Relaxed surfaces of MnVCr2Te6 (R-3)

Miller indices refer to the conventional cell with roughly a = 7.0 Å, c = 18.5 Å. A slab's termination, or an adsorbate's site, needn't be the most stable one. Unless it was free, the lattice is the bulk crystal's, which may come from another functional.

A (2-1-13) slab (16 Cr, 8 Mn, 48 Te and 8 V atoms, net moment 96.4 μB), relaxed in r2SCAN:
80
Lattice="12.1048 0 0 -4.0349 14.1458 0 0 0 26.7124" pbc="T T F"
Te 8.082 3.217 7.964
Te 6.039 10.472 8.26
Te 3.893 3.34 8.443
Te 1.822 10.504 8.397
Te 0.092 3.423 8.532
Te -1.932 10.531 8.521
Te 10.033 6.905 8.818
Te 5.991 6.903 8.864
Cr 1.948 1.562 9.036
Mn 6.065 1.67 8.973
Cr 10.114 1.692 9.002
Cr -0.033 8.691 9.006
Mn 3.996 8.924 8.973
Cr 8.01 8.862 8.959
Te 4.052 13.984 9.037
Te 2.045 6.911 9.097
Te 0.001 13.937 9.102
Te 8.019 13.921 9.093
V 8.019 5.382 9.405
V 2.078 4.325 10.265
V 0.031 11.408 10.3
Te 8.017 8.946 11.624
Te 2.03 1.928 11.678
Te 6.054 1.888 11.675
Te 10.046 1.851 11.659
Cr 6.007 7.025 11.65
Te 0.018 8.999 11.671
Te 4.055 8.958 11.675
Mn -1.973 7.074 11.772
Mn -4.002 14.127 11.821
Cr 4.008 14.099 11.766
Cr 4.018 0.066 11.889
Cr 2.016 7.137 11.896
Te 0.057 5.2 12.05
Te 8.057 5.137 12.056
Te 3.994 5.21 12.071
Te -1.96 12.266 12.074
Te 1.973 12.289 12.084
Te 6.04 12.261 12.144
V 6.075 9.783 13.336
V 8.047 2.636 13.377
Te 0.044 0.13 14.628
Te 3.977 0.153 14.638
Te 8.082 0.158 14.569
Te -1.976 7.209 14.642
Te 1.961 7.22 14.663
Te 6.065 7.282 14.656
Cr 0.001 5.283 14.817
Cr -2.001 12.354 14.824
Mn 3.991 5.345 14.94
Mn 1.984 12.439 14.892
Cr 6.08 12.467 14.946
Te 2 3.42 15.041
Te 10.068 3.461 15.038
Te -0.012 10.491 15.034
Te 8.069 10.532 15.038
Te 6.105 3.474 15.089
Cr 8.116 5.395 15.062
Te 4.077 10.568 15.053
V 1.986 1.011 16.413
V -0.06 8.095 16.448
V 6.104 7.038 17.307
Te -0.027 5.509 17.615
Te -2.018 12.628 17.611
Te 2.068 12.645 17.619
Mn 10.127 3.496 17.739
Cr 2.051 3.728 17.706
Cr 4.008 10.728 17.71
Mn 8.057 10.75 17.739
Cr 0.069 10.858 17.676
Te 6.036 12.582 17.676
Cr 6.112 3.558 17.753
Te 8.131 5.517 17.848
Te 4.089 5.514 17.895
Te 3.949 1.888 18.191
Te 1.926 8.997 18.181
Te 0.195 1.915 18.315
Te -1.876 9.08 18.269
Te 8.083 1.947 18.452
Te 6.041 9.202 18.749

A (0001) slab (8 Cr, 4 Mn, 24 Te and 4 V atoms, net moment 48 μB), relaxed in r2SCAN:
40
Lattice="6.9887 0 0 0 12.1048 0 0 0 26.8589" pbc="T T F"
V 6.945 0.04 7.534
Te 2.256 0.007 8.754
Te 5.837 2.034 8.8
Te 5.815 10.143 8.758
Te 2.386 4.086 8.876
Te 5.832 6.097 8.894
Te 2.318 7.981 8.861
Cr 3.433 10.058 10.225
Cr 0.055 4.088 10.299
Mn 3.441 2.084 10.364
Cr 3.523 6.053 10.407
Mn 0.051 8.021 10.374
Cr 6.95 0.016 10.455
Te 4.645 8.143 11.803
Te 1.191 10.081 11.819
Te 4.58 12.077 11.795
Te 1.123 2.053 11.876
Te 4.737 4.049 11.874
Te 1.181 5.991 11.918
V 3.492 10.101 13.398
V 0.003 4.021 13.461
Te 2.313 8.132 14.941
Te 2.303 4.041 15.039
Te 5.746 10.073 14.984
Te 2.371 12.069 14.983
Te 5.903 2.046 15.064
Te 5.838 5.979 15.056
Cr 3.533 2.002 16.403
Mn 3.443 6.101 16.485
Cr 6.96 8.069 16.452
Mn 0.053 12.039 16.495
Cr 0.062 4.064 16.634
Cr 3.44 10.034 16.56
Te 1.177 6.141 17.997
Te 4.651 8.026 17.965
Te 1.108 10.036 17.983
Te 1.238 2.01 18.105
Te 4.668 3.979 18.101
Te 4.646 12.089 18.058
V 3.538 1.978 19.325
